Relaxed crystal structures

Fe3Ir2 (I4/mmm), relaxed in r2SCAN:
{"group": "I4/mmm", "cell": {"a": 2.912, "c": 15.493}, "sites": [["Fe", "2a", 0, 0, 0], ["Fe", "4e", 0, 0, 0.2033], ["Ir", "4e", 0, 0, 0.3971]]}
